Relaxed structures: amorphous Sn51Al19Si19In11 oxide

A learned potential made each cell by melting and quenching, and DFT then relaxed it at 0 K.

A cell of the glass, with its volume free (Al6In4O65Si7Sn18), relaxed in r2SCAN+rVV10:
100
Lattice="10.6981 0 0 0 10.6981 0 0 0 10.6981" pbc="T T T"
Sn 7.377 5.23 0.115
O 2.247 7.645 0.214
O 2.979 4.812 0.33
Al 2.177 0.692 0.435
O 5.656 9.6 0.437
In 10.051 9.974 0.426
O 8.073 3.392 0.691
Sn 1.652 3.393 0.95
O 5.668 4.657 1.049
O 3.422 10.388 1.066
O 9.567 1.292 1.223
O 8.445 6.322 1.401
O 8.128 9.66 1.359
Sn 5.165 0.758 1.451
O 4.162 2.617 1.66
O 4.352 7.34 1.707
Sn 2.633 6.274 1.8
O 1.647 1.536 1.969
O 0.423 9.469 2.027
O 1.039 4.956 2.112
O 6.541 1.957 2.402
Sn 8.485 2.381 2.677
O 6.584 7.937 2.749
Sn 5.381 3.792 2.801
O 10.198 3.286 3.032
Si 5.175 7.228 3.142
O 1.739 7.426 3.147
O 3.52 5.02 3.219
O 5.41 10.392 3.15
Sn 8.165 6.56 3.289
Si 1.202 8.941 3.295
Sn 7.331 9.777 3.344
Si 2.035 0.977 3.515
Si 0.206 4.618 3.523
O 5.873 5.77 3.534
O 2.439 10.065 3.505
O 7.59 4.077 3.583
O 8.629 0.593 3.851
O 3.394 1.641 4.022
O 9.978 5.892 4.032
O 8.7 8.445 4.071
O 0.797 1.301 4.443
O 4.267 7.676 4.389
O 0.408 9.119 4.718
O 5.367 3.311 4.753
O 1.101 4.627 4.863
In 4.334 9.75 5.078
In 3.124 5.627 5.233
O 7.721 6.375 5.251
O 6.455 9.299 5.255
Sn 10.081 0.355 5.388
Al 4.147 2.244 5.442
Sn 6.577 4.779 5.386
Al 0.1 5.949 5.782
O 9.292 2.121 5.945
O 1.625 6.849 6.035
Sn 7.973 8.249 6.021
O 3.204 3.538 6.187
O 4.783 0.873 6.335
Al 1.093 8.572 6.365
O 2.742 9.474 6.372
O 5.078 5.732 6.479
O 9.925 7.651 6.584
O 8.551 10.111 6.751
O 7.5 3.972 6.877
O 0.321 10.249 6.954
Si 8.462 2.739 7.148
O 10.131 5.21 7.212
O 2.134 1.569 7.53
Si 2.725 3.048 7.688
O 7.395 7.312 7.744
O 7.426 1.565 7.783
Si 8.059 0.085 8.146
Sn 1.952 10.397 8.116
O 1.775 4.144 8.304
Sn 5.631 6.37 8.326
O 1.373 8.409 8.255
In 5.159 0.876 8.39
O 4.203 2.907 8.441
O 9.519 2.994 8.393
Sn 9.509 6.875 8.46
Al 0.085 4.442 8.739
O 6.801 9.947 8.75
O 3.884 7.185 9.016
O 3.724 10.138 9.106
Al 2.005 7.093 9.202
O 5.951 4.653 9.294
O 0.545 6.145 9.334
O 9.062 0.433 9.391
O 8.779 5.323 9.434
O 9.176 8.446 9.747
O 1.053 10.668 10.037
O 6.383 7.059 10.185
O 5.6 1.647 10.329
Sn 9.256 2.3 10.259
O 2.659 2.208 10.382
O 0.14 3.531 10.398
Sn 4.555 3.464 10.385
Sn 7.318 8.773 10.459
Sn 3.953 8.716 10.652

A cell of the glass, with its volume free (Al7In3O65Si7Sn18), relaxed in r2SCAN+rVV10:
100
Lattice="10.6058 0 0 0 10.6058 0 0 0 10.6058" pbc="T T T"
O 10.155 4.324 0.339
O 5.964 6.492 0.404
Sn 4.082 7.292 0.392
O 0.139 1.466 0.552
O 2 3.391 0.758
Al 1.909 1.406 0.946
Sn 4.002 3.639 0.917
Sn 1.21 5.337 0.9
O 8.695 6.51 0.899
O 3.243 5.59 0.975
O 8.373 1.656 1.138
O 6.015 3.489 1.228
O 7.667 8.909 1.233
O 3.729 1.622 1.335
O 2.68 8.214 1.325
Sn 7.185 5.227 1.436
Sn 9.582 8.247 1.717
Sn 10.028 2.919 1.783
O 6.074 0.776 2.133
Al 7.051 2.269 2.079
O 0.563 6.989 2.063
O 1.777 10.478 2.224
O 4.263 9.85 2.44
Si 4.489 0.841 2.512
O 8.347 3.908 2.476
Si 2.74 9.202 2.58
O 1.387 2.144 2.775
O 0.496 4.562 2.781
In 6.45 9.356 2.828
O 3.916 3.892 2.955
O 9.946 9.765 3.137
O 6.335 5.343 3.249
O 5.292 7.694 3.216
O 9.59 2.05 3.629
O 9.04 7.423 3.603
Sn 0.533 0.674 3.869
O 6.869 2.408 3.854
Sn 2.066 3.739 3.879
O 4.158 1.367 3.981
Sn 0.127 6.357 4.036
O 2.562 8.665 4.058
Si 5.685 6.494 4.191
Sn 5.24 3.387 4.547
O 1.99 5.694 4.523
O 7.556 9.461 4.551
Sn 8.471 3.442 4.668
Al 9.345 8.959 4.734
O 4.568 5.659 5.085
O 0.318 8.089 5.164
O 2.04 0.398 5.349
O 9.678 4.999 5.274
O 0.941 3.012 5.398
O 3.381 3.317 5.362
O 10.022 0.035 5.54
O 6.618 6.959 5.467
O 6.82 4.22 5.585
Al 3.445 1.552 5.751
Al 2.971 5.901 6.027
Sn 1.922 9.03 5.975
O 5.208 1.855 6.139
Sn 6.947 8.725 6.341
O 9.29 2.523 6.493
O 3.246 7.621 6.516
O 8.87 8.52 6.606
O 7.748 0.508 6.724
Si 9.317 0.898 6.757
Sn 0.209 4.12 6.895
O 1.328 5.874 6.996
O 5.538 9.847 7.014
In 5.942 5.41 7.091
O 3.792 4.871 7.367
O 3.1 2.057 7.608
Sn 6.231 1.291 7.708
O 3.001 10.124 7.662
O 0.916 8.419 7.871
O 6.576 3.555 8.035
O 6.178 7.317 8.043
In 4.338 8.545 8.147
O 10.007 0.344 8.17
Si 3.097 3.647 8.268
O 9.291 4.457 8.304
O 1.497 3.787 8.442
Al 1.558 6.861 8.47
Sn 9.676 8.828 8.463
Si 3.288 0.773 8.693
Si 7.96 3.599 8.88
O 4.892 0.86 9.084
O 8.08 1.983 9.113
O 8.684 7.156 9.078
O 3.141 7.138 9.211
O 7.869 9.748 9.185
O 4.065 3.597 9.544
O 0.524 6.323 9.806
O 2.345 0.775 9.944
Al 9.372 5.649 9.917
Sn 7.047 8.028 10.027
O 7.77 4.642 10.115
Sn 9.155 0.583 10.23
O 5.152 8.796 10.157
O 10.07 9.325 10.551

A cell of the glass, with its volume free (Al7In5O66Si6Sn18), relaxed in r2SCAN+rVV10:
102
Lattice="10.7619 0 0 0 10.7619 0 0 0 10.7619" pbc="T T T"
Sn 6.592 0.763 0.042
O 3.113 4.313 0.217
Sn 5.566 8.1 0.382
Sn 1.466 8.853 0.393
O 1.213 2.325 0.575
Si 10.078 5.274 0.642
O 2.687 7.269 0.771
O 4.481 0.994 0.884
Sn 4.508 3.031 0.894
O 1.64 0.001 1.121
Al 8.337 7.835 1.09
O 6.561 2.54 1.187
O 9.703 6.746 1.284
O 6.677 10.426 1.764
O 10.372 4.285 1.899
O 6.753 7.434 1.919
O 4.291 8.858 1.85
O 9.089 9.18 1.996
Al 1.728 1.485 2.174
O 1.302 8.432 2.447
O 2.882 2.851 2.453
O 4.988 4.133 2.643
Sn 4.814 10.666 2.614
Sn 3.1 7.373 2.835
O 2.509 5.462 3.055
O 8.114 4.224 3.153
In 10.245 7.795 3.195
Sn 6.74 2.871 3.276
Si 3.412 4.157 3.292
Si 9.719 4.423 3.346
O 3.057 0.442 3.411
O 0.574 1.025 3.449
Sn 7.957 9.966 3.402
O 8.251 1.26 3.641
O 5.323 1.578 3.701
O 4.731 6.716 3.811
Al 6.444 7.132 3.915
O 10.082 5.888 3.992
O 8.134 7.814 4.009
O 6.078 9.816 4.148
O 10.318 3.447 4.448
In 1.596 10.056 4.4
O 2.842 8.391 4.569
O 10.414 9.34 4.599
Sn 9.931 1.582 4.705
O 3.463 3.695 4.862
O 6.916 5.627 4.97
In 3.967 1.566 5.337
O 6.411 3.025 5.576
In 8.781 6.277 5.571
O 6.072 7.972 5.604
O 8.148 10.06 5.592
In 4.034 7.385 5.937
Si 6.558 9.542 5.868
O 2.627 0.152 6.081
O 10.711 0.476 6.242
O 1.989 6.271 6.336
O 5.777 0.24 6.385
O 1.403 2.844 6.422
Al 9.924 9.575 6.366
O 9.004 2.186 6.576
Sn 2.66 4.378 6.673
Sn 6.255 4.808 6.672
O 9.413 7.872 6.673
O 10.111 5.25 6.936
O 4.449 5.517 6.894
Sn 7.108 1.813 7.068
O 0.857 8.903 7.051
O 4.088 2.785 7.189
Sn 0.078 2.045 7.605
Sn 0.533 6.927 7.633
O 4.196 8.805 7.563
O 6.774 9.14 7.574
O 7.519 6.13 7.696
Sn 2.518 9.797 7.743
O 7.31 3.652 8.017
O 9.21 9.811 8.233
Al 5.45 10.128 8.287
O 4.039 0.481 8.37
Sn 8.193 7.967 8.389
Si 3.866 2.061 8.642
O 2.246 4.693 8.633
Sn 9.019 4.811 8.623
O 6.61 0.863 8.724
O 10.538 3.405 8.993
O 9.772 6.803 9.035
O 2.292 2.122 9.146
O 1.857 7.49 9.089
O 0.085 0.731 9.217
O 4.89 2.72 9.688
O 2.208 10.073 9.67
Si 9.676 10.411 9.688
Sn 3.004 6.064 9.952
O 4.905 6.654 9.996
Al 1.457 3.667 10.109
O 5.572 9.788 10.069
Al 1.557 0.894 10.323
O 7.55 8.01 10.296
O 8.552 0.398 10.537
O 10.384 9.182 10.48
O 8.759 4.795 10.576
O 0.71 5.243 10.598

A cell of the glass, with its volume free (Al7In3O65Si7Sn18), relaxed in r2SCAN+rVV10:
100
Lattice="10.8252 0 0 0 10.8252 0 0 0 10.8252" pbc="T T T"
O 9.124 4.342 -0.001
O 3.838 8.991 0.003
O 8.659 10.546 0.084
Sn 6.37 1.713 0.213
O 2.8 3.897 0.327
O 6.175 10.573 0.327
O 6.749 8.05 0.477
Sn 9.916 5.845 1.072
O 5.441 3.146 1.24
In 3.469 2.153 1.253
Sn 6.073 4.946 1.631
O 9.428 7.709 1.587
O 4.584 6.274 1.709
Al 8.602 0.179 1.78
Sn 2.535 5.58 1.771
O 1.791 7.717 1.896
O 7.544 1.616 1.956
O 0.608 5.012 2.011
O 10.241 0.202 2.137
O 1.588 1.854 2.205
O 7.8 5.757 2.288
Sn 7.67 7.998 2.398
O 4.574 0.933 2.67
O 7.569 9.953 2.733
Si 0.715 0.621 2.862
O 3.108 3.884 2.957
O 1.812 10.282 3.214
Sn 6.453 1.002 3.595
O 5.667 4.749 3.627
Al 1.714 2.869 3.763
O 2.77 6.292 3.758
O 6.228 7.65 3.801
Sn 1.974 8.201 3.773
O 3.737 9.015 4.029
Sn 3.489 0.231 4.346
O 0.469 1.42 4.291
Al 4.402 3.602 4.3
O 8.697 7.453 4.376
In 7.264 5.848 4.491
O 3.144 2.165 4.592
O 0.445 7.148 4.62
O 8.074 0.922 4.727
Al 5.319 8.798 4.731
O 5.839 2.587 4.84
O 0.895 4.032 4.822
O 10.497 9.559 4.822
O 5.442 10.585 4.837
Si 9.987 8.048 5.145
O 8.839 3.638 5.377
Sn 1.943 5.634 5.438
O 3.711 4.392 5.903
Sn 0.266 0.253 6.012
O 2.316 10.623 6.024
O 2.531 7.443 6.081
Si 7.94 0.389 6.255
Sn 7.125 3.193 6.398
O 6.96 5.23 6.39
O 5.056 8.473 6.448
O 7.497 9.674 6.357
Sn 10.449 3.574 6.529
O 9.823 7.966 6.754
O 9.393 0.612 6.933
O 0.886 2.077 6.878
O 0.657 5.318 6.986
O 6.976 1.376 7.122
O 3.838 1.962 7.207
Si 4.007 3.541 7.334
Al 6.419 8.912 7.446
Sn 3.367 8.298 7.625
O 5.56 3.759 7.789
O 7.333 7.455 7.839
Sn 2.381 0.884 7.95
O 0.704 10.517 8.043
O 9.095 3.601 8.086
Si 8.926 7.736 8.077
In 6.271 5.673 8.35
O 3.059 4.21 8.468
O 3.572 10.14 8.498
O 9.44 6.365 8.705
O 4.685 7.126 8.671
O 1.716 7.835 8.702
Sn 0.583 6.139 8.833
O 6.111 9.611 8.99
O 8.901 9.063 9.05
O 0.722 4.31 9.53
O 2.026 1.967 9.583
Sn 10.266 10.722 9.635
Si 9.055 3.135 9.693
Si 2.143 3.575 9.698
O 7.48 2.654 9.784
O 10.03 1.853 9.919
Al 4.715 10.344 9.985
Al 7.362 9.461 10.306
O 4.441 1.282 10.365
O 6.052 5.55 10.427
O 0.249 6.93 10.626
O 2.837 6.492 10.711
Sn 4.813 7.196 10.739
Sn 1.793 8.307 10.815
O 0.919 10.052 10.763

A cell of the glass, with its volume free (Al6In4O65Si7Sn18), relaxed in r2SCAN+rVV10:
100
Lattice="10.8502 0 0 0 10.8502 0 0 0 10.8502" pbc="T T T"
Sn 9.055 5.244 0.009
Si 2.583 2.107 0.052
O 3.193 3.621 0.069
O 5.771 10.358 0.226
O 5.004 7.81 0.266
Sn 10.31 8.463 0.295
O 9.369 3.279 0.531
Sn 6.077 6.164 0.534
Sn 2.992 7.761 0.454
O 7.285 4.687 1.049
In 7.637 10.835 0.973
O 6.987 2.026 1.145
O 9.564 6.776 1.253
O 2.403 1.321 1.436
O 9.578 0.799 1.702
O 4.738 5.123 1.749
O 2.869 9.261 2
O 2.36 6.684 2.055
O 10.819 9.035 2.101
Sn 6.246 3.496 2.32
Sn 9.63 2.668 2.436
O 6.63 6.978 2.419
Al 2.547 0.083 2.575
O 8.214 9.563 2.659
O 10.461 4.403 2.791
O 4.596 2.606 2.851
Al 3.36 5.424 2.882
In 8.67 7.578 3.226
Sn 1.53 8.264 3.236
Sn 9.92 10.501 3.32
O 7.888 2.957 3.424
O 1.151 10.415 3.664
Si 5.868 6.488 3.82
O 0.033 7.105 3.833
O 2.267 4.541 3.978
O 6.264 4.892 3.996
O 4.236 6.513 4.047
O 3.361 0.64 4.064
O 10.251 1.547 4.075
Si 4.48 1.824 4.256
Sn 0.208 5.226 4.469
O 5.879 1.082 4.603
O 6.584 7.499 4.841
O 8.819 6.125 4.9
O 2.366 8.567 5.024
O 9.4 9.349 4.977
In 7.772 4.002 5.188
O 4.188 2.829 5.475
O 9.901 3.872 5.598
In 1.953 10.777 5.625
O 1.556 2.297 5.957
O 1.475 5.755 6.026
O 8.558 1.037 6.142
Sn 10.434 2.021 6.099
Sn 2.682 3.965 6.054
O 7.189 9.937 6.227
Sn 3.139 7.193 6.255
Al 6.344 8.389 6.327
Si 9.04 10.261 6.305
O 10.744 0.019 6.406
Sn 6.515 0.964 6.437
Si 8.606 6.345 6.527
O 6.821 2.915 6.749
O 4.696 8.225 6.745
O 7.377 5.316 6.879
O 3.795 5.41 7.065
O 7.904 7.715 7.092
O 9.99 6.075 7.225
O 2.649 10.706 7.488
O 1.741 7.859 7.73
O 5.296 0.633 7.937
O 9.024 9.99 7.965
O 10.274 2.139 8.168
O 4.276 3.145 8.165
O 1.63 4.25 8.177
Sn 6.479 4.151 8.306
Sn 0.672 6.298 8.467
O 6.228 8.808 8.906
Sn 1.844 9.628 8.855
Al 9.785 0.536 8.967
Si 4.808 1.776 8.966
Sn 8.164 8.341 9.015
Al 0.373 3.298 9.147
Sn 3.428 4.669 9.229
O 10.069 7.554 9.332
O 8.134 4.013 9.394
O 6.148 2.504 9.588
O 5.345 5.316 9.552
O 0.214 10.411 9.645
O 10.727 4.929 9.765
O 3.624 9.24 9.816
O 2.52 6.316 9.851
O 8.451 1.022 9.952
O 3.654 1.251 9.959
O 7.639 6.64 10.12
Si 5.247 9.226 10.114
O 1.149 2.205 10.194
Al 7.819 2.561 10.481
O 1.34 8.434 10.552
O 8.574 9.278 10.726

A cell of the glass, with its volume free (Al7In5O66Si6Sn18), relaxed in r2SCAN+rVV10:
102
Lattice="10.9411 0 0 0 10.9411 0 0 0 10.9411" pbc="T T T"
O 1.786 2.66 0.049
O 9.465 3.352 0.038
Sn 0.916 0.776 0.173
O 2.826 0.181 0.341
Sn 0.056 7.664 0.341
O 8.674 0.246 0.486
O 7.632 5.446 0.469
O 0.825 9.623 0.794
O 2.591 5.427 0.976
Sn 7.469 7.302 1.13
Sn 3.288 3.441 1.208
O 5.547 7.06 1.195
O 9.267 8.244 1.272
O 5.158 4.345 1.485
In 9.437 4.567 1.734
Al 3.796 0.074 1.827
O 10.922 1.363 1.793
O 3.261 9.082 1.83
O 4.292 1.844 1.867
O 7.536 2.055 1.86
O 5.561 10.773 2.137
O 0.681 7.393 2.35
Sn 9.242 0.616 2.427
O 0.291 4.332 2.642
Al 5.897 1.806 2.674
Sn 1.437 9.316 2.803
In 4.633 7.773 2.873
Al 9.173 8.677 3.013
O 7.961 10.019 3.04
O 2.558 0.155 3.124
Sn 1.635 5.628 3.08
O 3.175 4.21 3.161
O 8.011 7.374 3.209
Al 4.941 4.589 3.258
O 10.437 9.852 3.292
Si 6.388 10.337 3.511
O 5.882 3.24 3.746
O 8.562 4.719 3.733
O 3.019 6.906 3.824
O 5.647 6.036 3.879
O 6.507 0.884 4.123
O 5.679 9.04 4.099
O 9.248 1.649 4.186
O 0.899 1.459 4.699
O 2.006 9.164 4.743
In 7.633 2.943 4.753
Sn 7.418 6.253 4.801
Sn 2.454 0.357 5.115
O 0.927 5.979 5.056
O 3.901 1.672 5.417
Si 10.43 1.671 5.355
O 9.214 7.108 5.742
Sn 2.321 7.326 5.725
In 10.11 5.14 5.888
O 10.237 3.114 6.127
O 7.775 4.715 6.104
O 6.372 7.175 6.316
O 6.607 10.194 6.339
O 10.084 0.695 6.619
O 3.437 5.919 6.636
O 7.436 2.181 6.722
Si 4.145 2.408 6.858
O 5.148 3.704 6.865
Al 6.928 8.67 7.031
O 2.081 10.815 6.97
O 0.933 8.305 7.131
O 3.401 8.467 7.17
O 2.66 2.818 7.405
Sn 10.014 7.724 7.648
Sn 6.579 0.643 7.669
Si 2.138 9.403 7.73
Sn 6.945 3.881 7.79
Sn 4.791 6.731 7.776
O 8.485 8.969 7.814
O 4.782 1.343 7.915
O 10.189 5.801 8.012
Sn 9.977 1.999 8.118
O 5.821 8.361 8.427
O 8.811 3.708 8.537
O 6.271 5.563 8.696
O 8.305 1.094 8.915
O 0.28 3.383 8.863
Sn 2.255 3.509 9.154
O 1.834 5.437 9.323
O 2.053 9.659 9.268
O 6.434 10.651 9.449
O 10.747 0.615 9.49
Al 10.055 4.648 9.521
O 10.249 8.408 9.574
In 8.893 10.013 9.731
O 4.22 6.395 9.842
O 6.543 3.159 9.869
Si 5.867 9.195 9.856
O 3.983 3.768 10.203
Si 2.711 6.167 10.455
Sn 5.719 4.963 10.622
O 7.241 8.629 10.582
O 4.483 9.157 10.55
O 2.04 7.605 10.748
Sn 7.96 2.072 10.774
O 10.336 5.786 10.938
Al 2.765 9.32 10.851
